Relaxed structures: P63/mmc Ta2GaC(0001) on P6/mmm TiB2(10-11)

6 cells of Ta2GaC(0001) on 4 of TiB2(10-11), with [11-20] along [1-210]; the film is strained by +3.2% and −2.3% in the plane and −0.4% along its normal. The learned potential PET-MAD placed the film on the substrate, for up to three pairs of terminations. DFT then relaxed up to 6 Å on each side of the interface, with the rest of the substrate held and the rest of the film rigid, and the same atoms of each slab alone.

The interface (48 B, 12 C, 12 Ga, 24 Ta and 24 Ti atoms), relaxed in r2SCAN+rVV10:
120
Lattice="3.0264 0 0 0 16.6041 0 0 0 38.4" pbc="T T F"
B 0.002 1.766 7.167
B 1.515 5.918 7.167
B 0.002 10.069 7.167
B 1.515 14.22 7.167
Ti 1.514 0.076 7.469
Ti 0.001 4.227 7.469
Ti 1.514 8.378 7.469
Ti 0.001 12.529 7.469
B 1.515 2.393 7.629
B 0.002 6.544 7.629
B 1.515 10.695 7.629
B 0.002 14.846 7.629
B 1.514 3.48 9.108
B 0.001 7.631 9.108
B 1.514 11.782 9.108
B 0.001 15.933 9.108
Ti 0 1.687 9.473
Ti 1.514 5.838 9.473
Ti 0 9.989 9.473
Ti 1.514 14.14 9.473
B 3.026 4.04 9.778
B 1.513 8.191 9.778
B 3.026 12.342 9.778
B 1.513 16.494 9.778
B 1.513 0.982 11.151
B 0 5.133 11.151
B 1.513 9.284 11.151
B 0 13.435 11.151
Ti 1.513 3.337 11.475
Ti 0 7.488 11.475
Ti 1.513 11.639 11.475
Ti 0 15.79 11.475
B 0 1.538 11.813
B 1.513 5.689 11.813
B 0 9.84 11.813
B 1.513 13.991 11.813
B 0 2.641 13.168
B 1.513 6.792 13.168
B 0 10.943 13.168
B 1.513 15.094 13.168
Ti 1.513 0.847 13.49
Ti 0 4.985 13.508
Ti 1.513 9.154 13.536
Ti 0 13.295 13.508
B 1.513 3.187 13.838
B 0 7.361 13.845
B 3.026 15.653 13.816
B 1.513 11.495 13.85
B 3.026 0.147 15.154
B 1.513 4.263 15.205
B 0.001 8.461 15.245
B 1.513 12.602 15.197
Ti 1.514 6.626 15.503
Ti 1.512 14.961 15.526
Ti 3.026 2.473 15.56
Ti 0 10.812 15.631
B 1.512 0.705 15.829
B 0 4.801 15.883
B 3.026 13.174 15.856
B 1.515 9.03 15.954
B 3.025 14.313 17.246
B 1.512 1.723 17.296
B 0.002 5.887 17.277
Ti 3.024 16.6 17.411
Ti 1.513 4.091 17.54
Ti 0.004 8.189 17.519
B 1.514 10.132 17.488
Ti 1.512 12.578 17.484
B 1.515 6.49 17.692
B 1.511 14.907 17.86
B 3.025 2.273 18.004
B 3.026 10.709 18.15
Ta 1.508 0.863 19.718
Ta 3.021 14.542 19.698
Ta 1.503 6.338 19.877
Ta 3.02 3.571 20.034
Ta 1.503 11.696 19.976
Ta 3.012 9.082 20.052
C 1.507 15.56 20.97
C 3.02 1.685 21.104
C 3.018 12.763 21.101
C 1.506 4.491 21.229
C 3.015 7.211 21.2
C 1.501 9.971 21.258
Ta 1.505 13.744 22.294
Ta 3.02 16.449 22.26
Ta 1.506 2.596 22.403
Ta 3.018 5.41 22.418
Ta 1.502 8.138 22.431
Ta 3.016 10.965 22.437
Ga 1.502 0.834 24.528
Ga 3.016 3.601 24.528
Ga 1.502 6.369 24.528
Ga 3.016 9.136 24.528
Ga 1.502 11.903 24.528
Ga 3.016 14.671 24.528
Ta 1.505 2.621 26.671
Ta 3.018 5.388 26.671
Ta 1.505 8.155 26.671
Ta 3.018 10.923 26.671
Ta 1.505 13.69 26.671
Ta 3.018 16.457 26.671
C 3.02 1.688 27.917
C 1.507 4.456 27.917
C 3.02 7.223 27.917
C 1.507 9.991 27.917
C 3.02 12.758 27.917
C 1.507 15.525 27.917
Ta 1.508 0.753 29.149
Ta 3.021 3.521 29.149
Ta 1.508 6.288 29.149
Ta 3.021 9.055 29.149
Ta 1.508 11.823 29.149
Ta 3.021 14.59 29.149
Ga 1.506 2.584 31.268
Ga 3.019 5.352 31.268
Ga 1.506 8.119 31.268
Ga 3.019 10.887 31.268
Ga 1.506 13.654 31.268
Ga 3.019 16.421 31.268

The strained slab of P63/mmc Ta2GaC(0001) alone (12 C, 12 Ga and 24 Ta atoms), relaxed in r2SCAN+rVV10:
48
Lattice="3.0264 0 0 0 16.6041 0 0 0 25.6" pbc="T T F"
Ta 1.497 0.794 7.175
Ta 3.01 3.561 7.175
Ta 1.497 6.329 7.176
Ta 3.01 9.096 7.175
Ta 1.497 11.863 7.176
Ta 3.01 14.631 7.175
C 3.01 1.723 8.342
C 1.497 4.49 8.342
C 3.01 7.258 8.342
C 1.497 10.025 8.342
C 3.01 12.792 8.342
C 1.497 15.56 8.342
Ta 1.497 2.654 9.583
Ta 3.01 5.422 9.583
Ta 1.497 8.189 9.583
Ta 3.01 10.957 9.583
Ta 1.497 13.724 9.583
Ta 3.01 16.491 9.584
Ga 1.496 0.863 11.739
Ga 3.01 3.631 11.739
Ga 1.496 6.398 11.739
Ga 3.01 9.165 11.739
Ga 1.496 11.933 11.739
Ga 3.01 14.7 11.739
Ta 1.499 2.65 13.882
Ta 3.012 5.417 13.882
Ta 1.499 8.185 13.882
Ta 3.012 10.952 13.882
Ta 1.499 13.719 13.882
Ta 3.012 16.487 13.882
C 3.014 1.718 15.128
C 1.501 4.485 15.128
C 3.014 7.252 15.128
C 1.501 10.02 15.128
C 3.014 12.787 15.128
C 1.501 15.555 15.128
Ta 1.502 0.782 16.36
Ta 3.015 3.55 16.36
Ta 1.502 6.317 16.36
Ta 3.015 9.085 16.36
Ta 1.502 11.852 16.36
Ta 3.015 14.619 16.36
Ga 1.5 2.614 18.479
Ga 3.013 5.381 18.479
Ga 1.5 8.149 18.479
Ga 3.013 10.916 18.479
Ga 1.5 13.683 18.479
Ga 3.013 16.451 18.479
